Relaxed structures: P6/mmm TaB2(10-11) on Fm-3m CdF2(110)

6 cells of TaB2(10-11) on 4 of CdF2(110), with [1-210] along [1-1-1]; the film is strained by +3.3% and +0.8% in the plane and −0.4% along its normal. The learned potential PET-MAD placed the film on the substrate, for up to three pairs of terminations. DFT then relaxed up to 6 Å on each side of the interface, with the rest of the substrate held and the rest of the film rigid, and the same atoms of each slab alone.

The interface (72 B, 40 Cd, 80 F and 36 Ta atoms), relaxed in r2SCAN+rVV10:
228
Lattice="7.6063 5.3784 0 -7.6063 5.3784 0 0 0 44.8" pbc="T T F"
F 0.003 1.417 7.209
F -3.805 3.964 7.203
F -0.002 3.964 7.203
F 3.801 3.964 7.203
F -3.8 6.795 7.209
F 0.003 6.795 7.209
F 3.806 6.795 7.209
F -0.002 9.342 7.203
Cd -1.9 2.69 7.4
Cd 1.903 2.69 7.4
Cd -1.9 8.069 7.4
Cd 1.903 8.069 7.4
Cd -3.804 5.378 9.05
Cd -0.001 5.378 9.05
Cd 3.802 5.378 9.05
Cd 7.605 5.378 9.05
F -5.707 4.059 9.186
F -1.903 4.059 9.186
F 1.9 4.058 9.186
F 5.703 4.059 9.186
F -5.705 6.697 9.182
F -1.901 6.697 9.182
F 1.902 6.697 9.182
F 5.705 6.697 9.182
F -0.001 1.342 11.031
F -3.805 4.034 11.031
F -0.002 4.034 11.031
F 3.801 4.033 11.031
F -3.804 6.721 11.031
F -0.001 6.721 11.031
F 3.802 6.721 11.031
F -0.002 9.412 11.031
Cd -1.903 2.689 11.066
Cd 1.901 2.689 11.066
Cd -1.903 8.067 11.066
Cd 1.9 8.067 11.066
Cd 0 0 12.932
F -1.902 1.345 12.932
F 1.902 1.345 12.932
F -5.705 4.034 12.932
F -1.902 4.034 12.932
F 1.902 4.034 12.932
F 5.705 4.034 12.932
Cd -3.803 5.378 12.932
Cd 0 5.378 12.932
Cd 3.803 5.378 12.932
F -1.902 6.723 12.932
F 1.902 6.723 12.932
F 0 1.345 14.833
Cd -1.902 2.689 14.833
Cd 1.902 2.689 14.833
F -3.803 4.034 14.833
F 0 4.034 14.833
F 3.803 4.034 14.833
F -3.803 6.723 14.833
F 0 6.723 14.833
F 3.803 6.723 14.833
Cd -1.902 8.068 14.833
Cd 1.902 8.068 14.833
F 0 9.412 14.833
Cd 0 0 16.735
F -1.902 1.345 16.735
F 1.902 1.345 16.735
F -5.705 4.034 16.735
F -1.902 4.034 16.735
F 1.902 4.034 16.735
F 5.705 4.034 16.735
Cd -3.803 5.378 16.735
Cd 0 5.378 16.735
Cd 3.803 5.378 16.735
F -1.902 6.723 16.735
F 1.902 6.723 16.735
F 0 1.345 18.637
Cd -1.902 2.689 18.637
Cd 1.902 2.689 18.637
F -3.803 4.034 18.637
F 0 4.034 18.637
F 3.803 4.034 18.637
F -3.803 6.723 18.637
F 0 6.723 18.637
F 3.803 6.723 18.637
Cd -1.902 8.068 18.637
Cd 1.902 8.068 18.637
F 0 9.412 18.637
F -1.915 1.361 20.471
F 1.916 4.023 20.482
Cd -7.588 5.37 20.513
Cd -0.011 5.386 20.54
F -1.91 6.738 20.468
F 1.918 9.386 20.458
F -1.922 4.063 20.604
F 5.697 4.067 20.584
Cd -3.804 5.378 20.571
Cd 3.809 5.387 20.551
F -5.673 6.701 20.582
F 1.906 6.684 20.594
F -0.15 1.29 22.386
Cd 1.948 2.648 22.41
Cd -1.824 2.722 22.402
F 0.205 3.999 22.436
Cd 1.873 7.974 22.435
F 0.192 9.398 22.397
F -4.148 4.122 22.549
F 3.641 4.09 22.496
F -0.234 6.674 22.456
F -3.551 6.781 22.493
F 4.019 6.794 22.508
Cd -1.847 8.182 22.455
F 1.845 6.307 23.831
F -1.938 4.304 23.859
F 5.769 4.455 23.93
F -5.671 6.465 23.909
Cd -0.006 5.255 24.334
Cd -7.491 5.354 24.306
Cd 3.796 5.433 24.37
Cd -3.732 5.486 24.366
F -0.578 2.148 24.927
F 1.975 3.865 24.89
F -1.738 6.833 24.875
F 0.756 8.54 24.925
B -2.938 2.91 26.658
B -0.376 4.689 26.693
B -6.693 5.574 26.72
B 2.196 6.468 26.709
B -4.169 7.339 26.696
B -1.652 9.193 26.706
Ta -0.571 2.254 26.96
B 4.34 3.391 27.008
Ta 2.006 4.006 26.987
Ta -1.825 6.791 26.982
Ta 0.729 8.51 26.975
B 1.812 1.595 27.116
B -2.003 4.297 27.073
Ta -4.352 4.925 27.108
B 6.882 5.189 27.098
Ta 4.508 5.849 27.107
B 0.563 6.081 27.069
B 3.072 7.886 27.069
B 1.137 2.551 28.678
B 3.663 4.326 28.698
B -2.642 5.251 28.686
B 6.228 6.149 28.699
B -0.131 7.042 28.682
B 2.395 8.801 28.707
Ta -0.274 4.571 29.033
Ta -2.825 2.809 29.077
Ta -6.65 5.469 29.068
Ta 2.219 6.373 29.091
Ta -4.094 7.285 29.083
Ta -1.56 9.059 29.078
B -0.467 2.14 29.363
B 2.067 3.921 29.371
B -4.268 4.825 29.367
B 4.598 5.72 29.366
B -1.73 6.617 29.362
B 0.792 8.402 29.375
B -1.133 3.095 30.768
B 1.403 4.879 30.771
B -4.933 5.778 30.769
B 3.945 6.672 30.774
B -2.399 7.57 30.779
B 0.136 9.359 30.776
Ta 1.22 2.439 31.117
Ta 3.754 4.234 31.124
Ta -2.582 5.127 31.118
Ta 6.285 6.029 31.122
Ta -0.052 6.911 31.118
Ta 2.488 8.718 31.121
B -2.739 2.675 31.449
B -0.204 4.468 31.449
B -6.542 5.364 31.449
B 2.332 6.261 31.449
B -4.007 7.157 31.449
B -1.471 8.95 31.449
B 0.397 0.928 32.827
B 2.933 2.721 32.827
B -3.406 3.617 32.827
B 5.468 4.514 32.827
B -0.87 5.41 32.827
B 1.665 7.203 32.827
Ta -1.03 2.949 33.173
Ta 1.505 4.742 33.173
Ta -4.833 5.638 33.173
Ta 4.041 6.535 33.173
Ta -2.298 7.431 33.173
Ta 0.238 9.224 33.173
B 1.336 2.29 33.515
B 3.872 4.083 33.515
B -2.467 4.979 33.515
B 6.407 5.875 33.515
B 0.069 6.772 33.515
B 2.604 8.565 33.515
B -1.879 1.458 34.897
B 0.656 3.251 34.897
B -5.682 4.147 34.897
B 3.192 5.043 34.897
B -3.147 5.94 34.897
B -0.611 7.733 34.897
Ta 0.494 0.792 35.218
Ta 3.029 2.584 35.218
Ta -3.309 3.481 35.218
Ta 5.565 4.377 35.218
Ta -0.774 5.274 35.218
Ta 1.762 7.066 35.218
B -0.96 2.848 35.578
B 1.576 4.641 35.578
B -4.763 5.538 35.578
B 4.111 6.434 35.578
B -2.228 7.33 35.578
B 0.308 9.123 35.578
Ta -1.792 1.337 37.204
Ta 0.743 3.13 37.204
Ta -5.595 4.026 37.204
Ta 3.279 4.923 37.204
Ta -3.06 5.819 37.204
Ta -0.524 7.612 37.204
B -1.621 3.784 37.268
B 0.914 5.577 37.268
B -5.424 6.473 37.268
B 3.45 7.37 37.268
B -2.889 8.266 37.268
B -0.353 10.059 37.268
B 0.532 0.74 37.593
B 3.067 2.533 37.593
B -3.272 3.429 37.593
B 5.603 4.326 37.593
B -0.736 5.222 37.593
B 1.799 7.015 37.593

The strained slab of P6/mmm TaB2(10-11) alone (72 B and 36 Ta atoms), relaxed in r2SCAN+rVV10:
108
Lattice="7.6063 5.3784 0 -7.6063 5.3784 0 0 0 24" pbc="T T F"
B -2.888 2.854 6.533
B -0.352 4.647 6.533
B -6.691 5.543 6.533
B 2.182 6.44 6.533
B -4.157 7.336 6.533
B -1.62 9.13 6.533
B 1.816 1.584 6.885
Ta -0.547 2.236 6.95
B 4.352 3.377 6.885
Ta 1.988 4.029 6.95
B -1.986 4.273 6.885
Ta -4.35 4.925 6.95
B 6.888 5.17 6.885
Ta 4.524 5.822 6.95
B 0.549 6.066 6.885
Ta -1.815 6.718 6.95
B 3.084 7.858 6.886
Ta 0.721 8.511 6.95
B 1.157 2.513 8.565
B 3.692 4.306 8.565
B -2.646 5.202 8.565
B 6.228 6.099 8.565
B -0.111 6.995 8.565
B 2.425 8.788 8.565
Ta -2.829 2.773 8.93
Ta -0.294 4.566 8.93
Ta -6.632 5.462 8.93
Ta 2.242 6.358 8.93
Ta -4.097 7.255 8.93
Ta -1.561 9.048 8.93
B -0.461 2.112 9.238
B 2.075 3.905 9.238
B -4.264 4.801 9.238
B 4.61 5.698 9.238
B -1.729 6.594 9.238
B 0.807 8.387 9.238
B -1.13 3.071 10.628
B 1.405 4.864 10.628
B -4.933 5.761 10.628
B 3.941 6.657 10.628
B -2.398 7.553 10.628
B 0.138 9.346 10.628
Ta 1.224 2.415 10.98
Ta 3.759 4.208 10.98
Ta -2.58 5.104 10.98
Ta 6.294 6.001 10.98
Ta -0.044 6.897 10.98
Ta 2.491 8.69 10.98
B -2.732 2.651 11.312
B -0.197 4.443 11.312
B -6.536 5.34 11.312
B 2.338 6.236 11.312
B -4 7.133 11.312
B -1.465 8.925 11.312
B 0.404 0.903 12.691
B 2.939 2.696 12.691
B -3.399 3.593 12.691
B 5.475 4.489 12.691
B -0.864 5.386 12.691
B 1.671 7.178 12.691
Ta -1.024 2.924 13.036
Ta 1.512 4.717 13.036
Ta -4.827 5.614 13.036
Ta 4.047 6.51 13.036
Ta -2.292 7.406 13.036
Ta 0.244 9.199 13.036
B 1.343 2.265 13.378
B 3.878 4.058 13.378
B -2.461 4.954 13.378
B 6.413 5.851 13.378
B 0.075 6.747 13.378
B 2.61 8.54 13.378
B -1.873 1.433 14.76
B 0.663 3.226 14.76
B -5.676 4.122 14.76
B 3.198 5.019 14.76
B -3.14 5.915 14.76
B -0.605 7.708 14.76
Ta 0.5 0.767 15.082
Ta 3.036 2.56 15.082
Ta -3.303 3.456 15.082
Ta 5.571 4.353 15.082
Ta -0.768 5.249 15.082
Ta 1.768 7.042 15.082
B -0.953 2.824 15.441
B 1.582 4.617 15.441
B -4.757 5.513 15.441
B 4.117 6.409 15.441
B -2.221 7.306 15.441
B 0.314 9.098 15.441
Ta -1.786 1.312 17.067
Ta 0.75 3.105 17.067
B -1.615 3.759 17.131
Ta -5.589 4.001 17.067
Ta 3.285 4.898 17.067
B 0.921 5.552 17.131
Ta -3.054 5.794 17.067
B -5.418 6.448 17.131
B 3.456 7.345 17.131
Ta -0.518 7.587 17.067
B -2.882 8.241 17.131
B -0.347 10.034 17.131
B 0.538 0.715 17.456
B 3.074 2.508 17.456
B -3.265 3.405 17.456
B 5.609 4.301 17.456
B -0.73 5.197 17.456
B 1.806 6.99 17.456
